Relaxed structures: Pd5Al with Zn on 8 of 20 Pd sites and Sb on 1 of 4 Al sites

The cell and atoms relaxed within their starting symmetry. The learned potential PET-MAD chose the sites of any additives.

The crystal (Al3Pd12SbZn8), relaxed in r2SCAN:
{"group": "Pm", "cell": {"a": 7.977, "b": 4.132, "c": 10.608, "beta": 90.1}, "sites": [["Al", "1a", 0.0836, 0, 0.9215], ["Al", "1b", 0.5862, 0.5, 0.586], ["Al", "1b", 0.9215, 0.5, 0.0789], ["Pd", "1a", 0.0633, 0, 0.1636], ["Pd", "1a", 0.0759, 0, 0.6738], ["Pd", "1a", 0.4282, 0, 0.1611], ["Pd", "1a", 0.442, 0, 0.6688], ["Pd", "1a", 0.7393, 0, 0.4905], ["Pd", "1a", 0.761, 0, 0.9879], ["Pd", "1b", 0.2393, 0.5, 0.5215], ["Pd", "1b", 0.2432, 0.5, 0.0108], ["Pd", "1b", 0.5727, 0.5, 0.3279], ["Pd", "1b", 0.5809, 0.5, 0.829], ["Pd", "1b", 0.9269, 0.5, 0.3282], ["Pd", "1b", 0.9417, 0.5, 0.8368], ["Sb", "1a", 0.4036, 0, 0.417], ["Zn", "1a", 0.0546, 0, 0.4262], ["Zn", "1a", 0.4285, 0, 0.9198], ["Zn", "1a", 0.7503, 0, 0.2358], ["Zn", "1a", 0.7598, 0, 0.7414], ["Zn", "1b", 0.239, 0.5, 0.253], ["Zn", "1b", 0.2595, 0.5, 0.7661], ["Zn", "1b", 0.5784, 0.5, 0.0738], ["Zn", "1b", 0.9205, 0.5, 0.5807]]}
